Relaxed structures from a DFT study of these cases:
- an O vacancy with added F near the interface of SiO2 on Si0.75Ge0.25(001) strained to Si
- an O vacancy near the interface of SiO2 on Si0.75Ge0.25(001) strained to Si

They can include metastable forms and reference structures, such as a clean host or a free molecule. Learned potentials proposed many of the starting structures, and made any amorphous part.

A periodic cell (FGe20H6O69Si113, net moment 1 μB), relaxed in r2SCAN:
209
Lattice="10.8886 0 0 0 10.8886 0 0.5327 0.1803 30.2467" pbc="T T T"
O 2.805 8.179 0.159
O 8.348 2.684 0.265
Si 1.64 7.067 0.535
Si 4.397 4.115 0.611
Si 3.927 9.302 0.61
Si 1.269 1.237 0.681
Si 7.259 1.551 0.748
Si 9.13 9.068 0.748
Si 9.468 3.759 0.828
Si 7.44 7.35 0.751
Si 2.803 5.403 1.843
Si 5.575 8.185 1.938
Si 2.82 0.02 1.968
Si 5.675 2.757 2.041
Si 8.316 5.5 1.958
Si 0.094 8.171 1.958
Si 8.294 10.83 2.102
Si 0.058 2.573 2.181
Si 4.192 6.764 3.244
Si 4.213 1.389 3.31
Si 1.5 4.053 3.306
Si 1.466 9.529 3.325
Si 6.994 4.133 3.38
Si 9.694 6.784 3.363
Si 6.845 9.535 3.4
Si 9.615 1.26 3.514
Si 2.877 2.748 4.709
Ge 5.532 5.44 4.738
Si 2.869 8.16 4.661
Si 8.296 8.172 4.71
Si 8.309 2.745 4.782
Ge 0.14 5.395 4.756
Ge 0.126 10.797 4.844
Ge 5.507 10.903 4.787
Ge 1.518 1.382 6.141
Si 4.193 4.071 6.147
Ge 1.531 6.819 6.124
Ge 6.942 6.828 6.14
Si 4.155 9.494 6.136
Ge 6.929 1.399 6.171
Si 9.663 4.051 6.174
Si 9.608 9.463 6.188
Si 2.872 5.439 7.544
Si 8.306 5.424 7.526
Si 11.008 8.144 7.537
Si 5.545 8.188 7.532
Si 2.847 10.868 7.537
Si 11.017 2.718 7.56
Si 5.551 2.754 7.553
Si 8.294 10.88 7.551
Si 4.186 1.38 8.87
Si 9.639 1.366 8.916
Si 1.516 4.064 8.892
Si 6.952 4.08 8.9
Si 4.206 6.826 8.909
Si 9.653 6.787 8.883
Si 1.48 9.509 8.888
Si 6.918 9.53 8.896
Si 8.3 8.162 10.229
Si 2.887 2.739 10.279
Si 8.303 2.745 10.301
Ge 5.579 5.44 10.298
Ge 11.011 5.404 10.279
Si 2.854 8.199 10.283
Ge 5.529 10.912 10.275
Ge 11 10.861 10.301
Si 9.601 9.477 11.65
Ge 1.539 1.371 11.684
Ge 6.891 1.419 11.71
Si 4.224 4.071 11.697
Si 9.66 4.066 11.707
Ge 1.519 6.794 11.681
Ge 6.981 6.835 11.703
Si 4.17 9.57 11.686
Si 10.947 8.116 13.017
Si 5.564 8.245 13.008
Si 8.226 10.826 12.995
Si 11.046 2.722 13.054
Si 2.923 5.44 13.078
Si 8.342 5.437 13.104
Si 2.867 10.909 13.145
Si 5.54 2.79 13.175
Si 9.609 1.296 14.25
Si 1.434 9.438 14.329
Si 1.565 4.062 14.407
Si 4.28 6.897 14.383
Si 6.885 9.535 14.445
Si 6.979 4.149 14.512
Si 9.652 6.816 14.5
Si 4.19 1.424 14.573
Si 10.906 10.767 15.59
Si 8.382 2.665 15.701
Si 2.828 8.175 15.719
Ge 11.106 5.433 15.803
Si 8.28 8.227 15.819
Ge 5.789 5.766 15.858
Ge 5.587 10.928 15.926
Si 3.032 2.984 15.955
O 1.072 0.926 16.28
Si 10.079 3.656 16.965
Si 4.227 4.614 17.084
Si 1.83 6.582 17.122
Si 3.976 9.621 17.132
Si 9.434 9.77 17.101
Si 7.315 1.18 17.163
Si 0.798 2.04 17.432
O 2.314 2.644 17.448
Ge 6.963 7.197 17.537
O 3.042 5.612 17.646
O 8.38 10.916 17.646
H 3.029 10.555 17.802
O 5.056 3.993 18.333
H 9.65 4.034 18.322
O 1.108 7.215 18.426
O 10.014 8.979 18.41
O 6.839 2.039 18.46
O 11.129 1.253 18.724
Si 5.378 8.598 18.662
Si 6.352 3.438 19.119
O 7.58 4.505 19.154
O 9.608 6.459 19.247
Si 10.661 7.703 19.188
Si 8.031 6.053 19.443
O 5.984 9.901 19.474
O 4.824 7.566 19.813
Si 10.901 1.33 20.329
O 5.859 3.16 20.608
O 11.133 8.213 20.639
O 9.329 1.268 20.753
O 0.651 2.728 20.785
O 0.729 10.886 20.916
O 4.662 0.851 20.965
O 7.741 6.337 21.017
Si 5.67 10.482 20.97
O 3.232 3.041 21.078
Si 4.672 2.413 21.412
Si 4.603 7.736 21.426
O 1.601 5.065 21.573
Si 10.999 9.534 21.572
O 7.063 10.969 21.605
Si 1.782 3.442 21.694
O 3.07 7.345 21.737
O 4.954 9.279 21.793
O 9.402 9.758 21.773
Si 8.633 0.292 21.867
O 5.56 6.772 22.284
Si 7.036 6.14 22.486
Si 2.309 6.159 22.539
O 6.93 4.574 22.889
O 0.899 9.303 22.949
O 5.054 2.629 22.956
O 1.541 2.869 23.179
O 8.844 0.897 23.338
O 3.426 5.317 23.349
O 1.27 6.794 23.592
O 7.786 6.941 23.664
Si 6.126 3.503 23.819
H 1.947 3.272 23.955
Si 0.678 8.207 24.121
O 9.994 8.084 24.347
O 7.083 2.421 24.497
Si 8.082 1.195 24.734
O 5.258 4.328 24.904
Si 3.866 5.125 24.885
Si 8.718 7.313 24.956
O 7.199 10.776 25.155
O 2.669 4.217 25.505
O 1.413 8.687 25.461
O 4.017 6.565 25.588
O 9.227 1.544 25.816
O 9.199 6.055 25.794
O 7.972 8.374 25.942
O 5.441 8.813 25.944
F 7.762 4.25 26.174
Si 6.886 9.54 26.155
H 2.821 10.663 26.169
O 0.792 2.569 26.363
Si 4.537 7.661 26.661
Si 2.155 9.456 26.669
Si 1.997 3.546 26.816
Si 10.174 2.236 26.927
Si 8.859 5.088 27.115
O 3.252 8.421 27.292
O 3.14 2.655 27.541
O 9.623 3.625 27.495
O 5.316 4.193 27.689
O 6.9 10.18 27.659
O 1.561 4.742 27.795
O 5.362 6.864 27.807
O 1.086 9.883 27.813
O 5.378 1.477 27.989
O 10.353 1.114 28.105
O 10.061 5.984 28.059
Si 4.576 2.862 28.233
O 7.636 5.536 28.167
Si 6.057 5.494 28.344
Si 6.142 0.245 28.709
Si 11.392 5.503 28.76
Si 11.014 10.711 28.801
O 9.894 9.705 29.428
O 1.384 6.71 29.467
O 5.082 10.22 29.543
H 7.696 7.332 29.563
O 7.219 0.914 29.716
O 4.391 3.129 29.837
H 2.328 2.344 29.924
O 11.047 4.456 29.966
O 5.749 5.395 29.965
O 0.939 0.277 30.135

A periodic cell (FGe20H6O69Si113, net moment 1 μB), relaxed in r2SCAN:
209
Lattice="10.8886 0 0 0 10.8886 0 0.5327 0.1803 30.2467" pbc="T T T"
O 2.849 8.219 0.155
O 8.332 2.728 0.28
Si 1.687 7.118 0.549
Si 1.287 1.329 0.636
Si 4.482 4.124 0.601
Si 3.967 9.353 0.589
Si 7.483 7.421 0.737
Si 9.18 9.156 0.689
Si 7.29 1.554 0.769
Si 9.435 3.817 0.834
Si 2.859 5.428 1.813
Si 2.827 0.075 1.925
Si 0.117 8.225 1.935
Si 5.609 8.238 1.928
Si 8.312 5.558 1.974
Si 5.709 2.769 2.062
Si 8.347 10.861 2.119
Si 0.077 2.643 2.151
Si 4.227 6.801 3.228
Si 4.218 1.415 3.303
Si 1.529 4.1 3.288
Si 1.491 9.576 3.303
Si 7.008 4.169 3.394
Si 9.716 6.836 3.353
Si 6.878 9.573 3.4
Si 9.654 1.318 3.506
Si 2.886 8.193 4.64
Si 2.886 2.779 4.701
Ge 0.159 5.435 4.74
Ge 5.54 5.472 4.742
Si 8.313 8.204 4.713
Ge 5.518 0.042 4.778
Si 8.33 2.78 4.784
Ge 0.15 10.835 4.832
Ge 1.534 1.412 6.142
Si 4.197 4.098 6.144
Ge 1.546 6.855 6.113
Ge 6.956 6.855 6.139
Si 4.168 9.517 6.128
Ge 6.939 1.427 6.163
Si 9.683 4.086 6.168
Si 9.625 9.501 6.18
Si 5.554 2.775 7.548
Si 8.314 5.444 7.525
Si 2.872 5.463 7.539
Si 5.549 8.207 7.529
Si 11.014 8.169 7.53
Si 2.856 10.886 7.533
Si 8.297 10.902 7.546
Si 0.134 2.74 7.558
Si 4.19 1.397 8.869
Si 9.639 1.386 8.914
Si 1.518 4.084 8.892
Si 6.953 4.097 8.897
Si 4.206 6.843 8.907
Si 9.656 6.809 8.88
Si 1.483 9.528 8.885
Si 6.92 9.548 8.892
Si 8.293 8.173 10.227
Si 2.88 2.749 10.278
Si 8.294 2.754 10.301
Ge 5.571 5.449 10.296
Ge 11.002 5.415 10.278
Si 2.847 8.208 10.283
Ge 5.524 10.921 10.276
Ge 10.993 10.87 10.299
Ge 1.526 1.381 11.684
Ge 6.885 1.424 11.713
Si 4.215 4.077 11.699
Si 9.649 4.073 11.707
Ge 1.507 6.802 11.683
Ge 6.971 6.841 11.702
Si 9.591 9.484 11.651
Si 4.16 9.578 11.685
Si 10.925 8.112 13.021
Si 5.545 8.243 13.006
Si 8.215 10.827 13.002
Si 11.023 2.72 13.058
Si 2.901 5.435 13.08
Si 8.324 5.435 13.107
Si 2.847 10.91 13.144
Si 5.524 2.787 13.176
Si 9.591 1.294 14.27
Si 1.406 9.441 14.328
Si 1.537 4.057 14.414
Si 4.254 6.893 14.379
Si 6.867 9.529 14.442
Si 6.962 4.139 14.515
Si 9.63 6.806 14.509
Si 4.167 1.421 14.574
Si 10.875 10.751 15.611
Si 8.352 2.652 15.724
Si 2.791 8.164 15.71
Ge 11.071 5.409 15.822
Ge 5.751 5.743 15.849
Si 8.243 8.21 15.824
Ge 5.561 10.916 15.919
Si 2.993 2.968 15.961
O 1.04 0.888 16.332
Si 10.055 3.623 16.998
Si 4.183 4.6 17.079
Si 1.792 6.578 17.126
Si 3.945 9.608 17.112
Si 9.392 9.746 17.115
Si 7.272 1.16 17.179
Si 0.778 2.005 17.484
O 2.287 2.626 17.459
Ge 6.916 7.162 17.522
O 3.007 5.608 17.641
O 8.346 10.901 17.657
H 3.008 10.54 17.798
O 4.996 3.969 18.33
H 9.616 4.007 18.349
O 1.075 7.214 18.433
O 9.966 8.954 18.427
O 6.764 1.996 18.479
Si 5.313 8.548 18.639
O 11.149 1.221 18.796
Si 6.268 3.393 19.138
O 7.508 4.45 19.165
O 9.566 6.402 19.181
Si 10.606 7.661 19.186
Si 7.99 5.998 19.402
O 5.917 9.83 19.48
O 4.709 7.505 19.752
Si 10.863 1.227 20.394
O 5.736 3.119 20.614
O 11.025 8.121 20.669
O 9.275 1.139 20.756
O 0.59 2.603 20.935
O 4.628 0.766 21.023
O 7.734 6.304 20.977
Si 5.607 10.376 20.99
O 0.665 10.763 20.976
O 3.17 2.887 21.341
Si 4.513 7.625 21.372
Si 4.655 2.313 21.513
Si 10.918 9.42 21.636
O 7.008 10.833 21.619
O 1.528 4.916 21.715
O 2.996 7.199 21.71
O 4.87 9.159 21.776
Si 8.562 0.208 21.9
Si 1.701 3.295 21.894
O 9.335 9.672 21.883
O 5.499 6.636 22.167
Si 6.99 6.075 22.415
Si 2.306 6.027 22.601
O 6.965 4.517 22.861
O 5.208 2.487 23.016
O 0.798 9.147 23.016
O 8.723 0.899 23.335
O 1.554 2.778 23.402
O 3.481 5.235 23.368
O 7.678 6.949 23.585
O 1.34 6.686 23.705
H 0.741 2.886 23.931
Si 6.199 3.465 23.853
Si 0.651 8.056 24.203
O 9.992 7.757 24.45
O 7.191 2.522 24.691
Si 8.023 1.133 24.78
O 5.34 4.335 24.909
Si 3.927 5.111 24.907
Si 8.567 7.207 24.915
F 10.189 3 24.979
O 7.027 10.748 25.075
O 4.12 6.588 25.535
O 1.322 8.616 25.541
O 2.773 4.312 25.67
O 8.726 5.809 25.72
O 7.922 8.346 25.874
O 9.091 1.163 25.97
O 5.397 8.844 26.017
Si 6.858 9.539 26.134
H 2.866 10.543 26.104
Si 10.168 2.3 26.562
O 0.936 2.555 26.566
Si 4.535 7.643 26.679
Si 2.137 9.414 26.689
Si 2.136 3.519 26.91
O 9.383 3.608 27.24
Si 9.045 5.175 27.177
O 3.21 8.335 27.315
O 3.31 2.604 27.55
O 6.998 10.145 27.646
O 5.479 4.161 27.667
O 10.314 6.018 27.806
O 5.416 6.835 27.797
O 1.11 9.962 27.812
O 10.361 1.262 27.988
O 5.557 1.473 27.966
O 1.752 4.675 27.991
O 7.725 5.472 28.09
Si 4.734 2.833 28.224
Si 6.139 5.487 28.334
Si 6.254 0.215 28.699
Si 10.997 10.887 28.701
Si 0.64 5.531 28.757
O 9.913 9.84 29.39
O 1.413 6.772 29.478
O 5.14 10.219 29.504
H 7.722 7.365 29.556
O 7.288 0.855 29.766
O 4.536 3.119 29.823
O 10.876 4.589 29.894
H 2.406 2.477 29.951
O 5.866 5.389 29.954
O 0.935 0.428 30.058

A periodic cell (FGe20H6O69Si113, charge -1), relaxed in r2SCAN:
209
Lattice="10.8886 0 0 0 10.8886 0 0.5327 0.1803 30.2467" pbc="T T T"
O 2.826 8.222 0.157
O 8.354 2.711 0.274
Si 4.452 4.152 0.565
Si 1.668 7.115 0.57
Si 3.954 9.336 0.62
Si 1.288 1.278 0.689
Si 7.461 7.366 0.741
Si 9.155 9.086 0.742
Si 7.265 1.579 0.761
Si 9.445 3.805 0.845
Si 2.848 5.431 1.804
Si 5.598 8.21 1.926
Si 2.837 0.053 1.962
Si 5.685 2.791 2.027
Si 8.314 5.531 1.98
Si 0.109 8.199 1.964
Si 8.308 10.85 2.079
Si 0.064 2.62 2.162
Si 4.213 6.787 3.241
Si 4.229 1.42 3.306
Si 1.531 4.083 3.286
Si 1.48 9.562 3.332
Si 6.994 4.156 3.395
Si 9.709 6.809 3.373
Si 6.869 9.556 3.393
Si 9.63 1.284 3.501
Si 2.881 8.181 4.639
Si 2.889 2.773 4.694
Ge 0.16 5.411 4.74
Ge 5.533 5.457 4.735
Si 8.309 8.194 4.703
Ge 5.52 0.031 4.768
Si 8.321 2.76 4.763
Ge 0.132 10.827 4.83
Ge 1.529 1.406 6.135
Si 4.195 4.088 6.149
Ge 1.544 6.841 6.115
Ge 6.95 6.848 6.134
Si 4.164 9.511 6.124
Ge 6.939 1.416 6.162
Si 9.674 4.065 6.162
Si 9.618 9.486 6.183
Si 0.133 2.732 7.546
Si 5.555 2.764 7.537
Si 8.311 5.436 7.506
Si 2.872 5.455 7.532
Si 5.549 8.203 7.516
Si 11.011 8.159 7.52
Si 2.852 10.882 7.517
Si 8.297 10.894 7.537
Si 4.19 1.389 8.86
Si 9.643 1.378 8.908
Si 1.516 4.078 8.885
Si 6.955 4.092 8.888
Si 4.208 6.84 8.9
Si 9.655 6.798 8.871
Si 1.483 9.522 8.876
Si 6.919 9.543 8.886
Si 8.297 8.169 10.211
Si 2.884 2.746 10.261
Si 8.302 2.754 10.284
Ge 5.575 5.447 10.28
Ge 11.003 5.409 10.265
Si 2.852 8.208 10.267
Ge 5.526 10.917 10.262
Ge 10.998 10.865 10.287
Si 9.596 9.479 11.639
Ge 1.532 1.38 11.672
Ge 6.891 1.424 11.696
Si 4.218 4.078 11.685
Si 9.654 4.071 11.7
Ge 1.51 6.8 11.667
Ge 6.976 6.839 11.69
Si 4.164 9.576 11.676
Si 11.035 2.724 13.044
Si 10.931 8.109 13.006
Si 5.554 8.245 12.991
Si 8.225 10.832 12.98
Si 2.906 5.437 13.062
Si 8.332 5.438 13.093
Si 2.854 10.912 13.129
Si 5.535 2.792 13.154
Si 9.605 1.295 14.253
Si 1.41 9.442 14.311
Si 1.546 4.063 14.407
Si 4.26 6.895 14.362
Si 6.879 9.537 14.421
Si 6.974 4.141 14.501
Si 9.64 6.804 14.502
Si 4.179 1.432 14.553
Si 10.887 10.754 15.595
Si 8.373 2.659 15.705
Si 2.796 8.167 15.691
Ge 11.081 5.41 15.825
Ge 5.759 5.748 15.831
Si 8.259 8.224 15.804
Si 3.01 2.976 15.944
Ge 5.579 10.933 15.892
O 1.058 0.883 16.325
Si 10.075 3.611 17
Si 4.194 4.611 17.068
Si 1.803 6.588 17.121
Si 3.949 9.634 17.069
Si 9.406 9.758 17.102
Si 7.291 1.173 17.154
O 2.312 2.624 17.448
Si 0.808 1.995 17.48
Ge 6.917 7.188 17.49
O 3.015 5.614 17.639
O 8.361 10.914 17.649
H 3.018 10.561 17.77
O 5.008 3.987 18.328
H 9.633 3.99 18.353
O 1.095 7.234 18.435
O 9.985 8.979 18.426
O 6.793 2.025 18.452
Si 5.31 8.577 18.588
O 0.337 1.201 18.808
Si 6.305 3.427 19.105
O 7.534 4.495 19.131
O 9.579 6.424 19.156
Si 10.62 7.68 19.178
Si 7.995 6.048 19.367
O 5.928 9.848 19.443
O 4.667 7.551 19.698
Si 10.918 1.195 20.399
O 5.82 3.157 20.599
O 9.321 1.122 20.727
O 11.016 8.118 20.677
O 7.729 6.381 20.937
Si 5.62 10.396 20.948
O 4.681 0.812 20.994
O 0.657 2.56 20.965
O 0.695 10.732 21.015
O 3.254 2.931 21.296
Si 4.478 7.67 21.314
Si 4.739 2.354 21.492
O 7.029 10.817 21.587
O 1.546 4.898 21.715
O 2.97 7.215 21.664
O 4.829 9.206 21.723
Si 10.923 9.396 21.673
Si 8.577 0.216 21.871
Si 1.785 3.289 21.869
O 9.345 9.682 21.916
O 5.476 6.698 22.102
Si 6.981 6.199 22.382
Si 2.327 6.032 22.576
O 6.963 4.649 22.857
O 5.309 2.52 22.991
O 0.763 9.098 23.069
O 8.712 0.97 23.278
O 3.522 5.254 23.324
O 1.717 2.726 23.377
O 7.63 7.128 23.525
O 1.376 6.657 23.7
Si 6.236 3.564 23.833
H 1.079 3.022 24.03
Si 0.63 7.977 24.242
O 9.992 7.601 24.468
Si 8.099 1.295 24.74
O 7.327 2.71 24.652
O 5.311 4.329 24.903
Si 3.92 5.14 24.884
Si 8.479 7.31 24.912
O 7.059 11.005 25.172
O 4.149 6.622 25.481
O 2.716 4.359 25.603
O 1.299 8.533 25.587
O 9.362 1.437 25.73
O 8.037 8.649 25.729
F 10.345 4.955 25.823
O 8.267 6.028 25.836
O 5.475 8.88 25.951
H 2.812 10.505 26.046
Si 6.877 9.689 26.117
O 0.78 2.658 26.396
Si 4.634 7.654 26.631
Si 2.165 9.353 26.682
Si 2.009 3.618 26.842
Si 10.163 2.232 26.903
Si 9.134 5.157 27.001
O 3.308 8.344 27.278
O 9.303 3.501 27.384
O 3.138 2.671 27.524
O 5.352 4.167 27.623
O 6.948 10.241 27.648
O 5.526 6.824 27.705
O 1.177 9.895 27.85
O 1.602 4.758 27.9
O 5.362 1.472 27.972
O 10.147 6.093 27.973
O 10.391 1.115 28.077
O 7.75 5.264 28.053
Si 4.581 2.872 28.206
Si 6.192 5.427 28.262
Si 6.16 0.276 28.712
Si 0.542 5.588 28.783
Si 11.06 10.726 28.802
O 9.941 9.711 29.414
O 1.387 6.793 29.49
O 5.122 10.222 29.536
H 7.737 7.295 29.553
O 7.221 0.966 29.711
O 4.413 3.166 29.803
H 2.353 2.381 29.93
O 10.942 4.556 29.933
O 5.842 5.378 29.885
O 0.954 0.322 30.137

A periodic cell (FGe20H6O69Si113, charge -1), relaxed in r2SCAN:
209
Lattice="10.8886 0 0 0 10.8886 0 0.5327 0.1803 30.2467" pbc="T T T"
O 8.345 2.728 0.244
O 2.829 8.237 0.17
Si 1.302 1.313 0.641
Si 4.498 4.142 0.599
Si 1.654 7.16 0.61
Si 3.961 9.351 0.626
Si 7.288 1.569 0.763
Si 9.454 3.814 0.809
Si 7.488 7.421 0.773
Si 9.185 9.14 0.761
Si 2.858 5.442 1.789
Si 2.83 0.074 1.947
Si 5.606 8.238 1.944
Si 8.338 5.55 1.964
Si 0.123 8.248 2.009
Si 0.077 2.638 2.134
Si 5.713 2.78 2.053
Si 8.333 10.879 2.114
Si 4.221 6.801 3.24
Si 4.226 1.427 3.31
Si 1.536 4.101 3.275
Si 7.02 4.174 3.394
Si 9.715 6.83 3.379
Si 1.498 9.601 3.357
Si 6.876 9.582 3.409
Si 9.655 1.323 3.511
Si 2.893 8.199 4.647
Si 2.891 2.79 4.692
Ge 0.169 5.427 4.739
Ge 5.545 5.471 4.732
Si 8.311 8.21 4.712
Ge 5.519 0.048 4.781
Si 8.338 2.787 4.774
Ge 0.146 10.862 4.848
Si 4.201 4.105 6.146
Ge 1.55 6.859 6.117
Ge 6.953 6.863 6.141
Si 4.171 9.524 6.138
Ge 1.54 1.433 6.153
Ge 6.946 1.437 6.163
Si 9.686 4.088 6.173
Si 9.624 9.507 6.185
Si 5.558 2.78 7.539
Si 2.877 5.47 7.533
Si 8.316 5.453 7.515
Si 5.553 8.215 7.528
Si 11.014 8.175 7.523
Si 2.857 10.898 7.528
Si 8.299 10.91 7.54
Si 0.138 2.752 7.56
Si 4.196 1.405 8.869
Si 9.643 1.393 8.913
Si 1.521 4.097 8.895
Si 6.956 4.105 8.893
Si 9.657 6.816 8.878
Si 4.208 6.852 8.907
Si 1.484 9.536 8.882
Si 6.924 9.558 8.893
Si 8.298 8.183 10.221
Si 2.885 2.759 10.268
Si 8.297 2.763 10.291
Ge 11.003 5.426 10.272
Ge 5.574 5.456 10.286
Si 2.849 8.219 10.274
Ge 5.528 10.93 10.271
Ge 10.996 10.877 10.292
Si 9.596 9.494 11.648
Ge 1.531 1.39 11.677
Ge 6.89 1.433 11.71
Si 4.217 4.088 11.694
Si 9.651 4.082 11.701
Ge 1.508 6.815 11.679
Ge 6.972 6.85 11.695
Si 4.161 9.587 11.68
Si 11.03 2.733 13.045
Si 10.93 8.126 13.017
Si 5.545 8.252 12.995
Si 8.224 10.839 12.996
Si 2.904 5.447 13.07
Si 8.325 5.445 13.095
Si 2.85 10.92 13.135
Si 5.523 2.796 13.166
Si 9.605 1.306 14.264
Si 1.411 9.455 14.329
Si 1.541 4.069 14.407
Si 4.251 6.908 14.374
Si 6.869 9.538 14.428
Si 6.962 4.149 14.502
Si 9.631 6.816 14.499
Si 4.165 1.433 14.569
Si 10.877 10.757 15.61
Si 8.357 2.667 15.706
Si 2.793 8.179 15.717
Ge 11.077 5.427 15.809
Ge 5.744 5.747 15.835
Si 8.237 8.212 15.812
Ge 5.565 10.926 15.902
Si 2.984 2.975 15.959
O 1.03 0.866 16.389
Si 10.057 3.642 16.978
Si 7.282 1.166 17.148
Si 4.178 4.609 17.07
Si 1.79 6.589 17.13
Si 3.954 9.629 17.112
Si 9.387 9.745 17.096
Si 0.763 2.023 17.494
O 2.275 2.639 17.461
Ge 6.905 7.169 17.508
O 3.006 5.617 17.645
O 8.352 10.909 17.643
H 3.025 10.564 17.802
O 5.003 3.977 18.316
H 9.635 4.036 18.332
O 6.776 2.003 18.45
O 1.065 7.209 18.446
O 9.968 8.965 18.417
Si 5.323 8.561 18.631
O 11.112 1.296 18.834
Si 6.298 3.411 19.094
O 7.537 4.463 19.104
O 9.547 6.429 19.212
Si 10.598 7.677 19.189
Si 7.971 6.015 19.392
O 5.969 9.821 19.478
O 4.698 7.535 19.752
Si 10.829 1.258 20.43
O 5.81 3.153 20.589
O 11.01 8.147 20.674
O 9.25 1.174 20.829
O 4.638 0.816 20.893
O 0.566 2.611 21.017
O 7.662 6.273 20.967
Si 5.601 10.415 20.956
O 0.638 10.783 20.972
O 3.196 2.973 21.101
Si 4.652 2.359 21.394
Si 4.475 7.691 21.364
Si 10.898 9.443 21.643
O 6.978 10.858 21.65
O 1.526 4.923 21.701
O 2.964 7.233 21.692
O 4.789 9.243 21.736
Si 1.781 3.309 21.825
O 9.316 9.69 21.902
Si 8.534 0.223 21.96
O 5.477 6.764 22.206
Si 6.939 6.126 22.427
Si 2.276 6.057 22.581
O 5.091 2.511 22.93
O 6.808 4.591 22.921
O 0.799 9.187 23.016
O 1.881 2.739 23.318
O 8.682 0.866 23.418
O 3.445 5.283 23.369
O 7.721 6.984 23.549
O 1.274 6.704 23.657
Si 6.049 3.463 23.83
H 1.133 2.584 23.915
Si 0.659 8.093 24.203
O 9.998 7.854 24.493
O 7.082 2.523 24.597
Si 7.901 1.146 24.826
O 5.143 4.192 24.947
Si 3.812 5.095 24.925
Si 8.57 7.264 24.905
F 10.824 2.06 25.096
O 6.897 10.76 25.08
O 4.152 6.542 25.548
O 1.413 8.601 25.517
O 2.563 4.428 25.679
O 8.741 5.866 25.694
O 7.89 8.388 25.849
O 5.361 8.814 26.036
O 8.84 1.284 26.087
Si 6.8 9.548 26.145
H 2.923 10.481 26.255
Si 10.194 2.178 26.631
Si 4.571 7.572 26.708
Si 2.19 9.312 26.751
O 9.289 3.568 26.937
O 0.765 2.964 27.081
Si 2.128 3.725 27.07
Si 9.1 5.144 27.106
O 3.232 8.207 27.367
O 3.345 2.739 27.484
O 5.621 4.12 27.671
O 10.433 5.904 27.705
O 6.959 10.137 27.656
O 10.437 1.022 27.84
O 5.514 6.789 27.782
O 1.143 9.765 27.889
O 5.486 1.44 27.964
O 7.84 5.46 28.102
Si 4.76 2.857 28.209
O 2.037 4.934 28.173
Si 6.249 5.454 28.347
Si 6.228 0.217 28.714
Si 11.047 10.745 28.725
Si 0.697 5.579 28.8
O 9.931 9.781 29.441
O 5.138 10.217 29.538
O 1.242 6.889 29.595
H 7.746 7.396 29.581
O 7.279 0.89 29.74
O 4.54 3.156 29.799
O 10.897 4.548 29.839
O 0.964 0.422 30.027
H 2.443 2.451 29.958
O 5.943 5.372 29.958
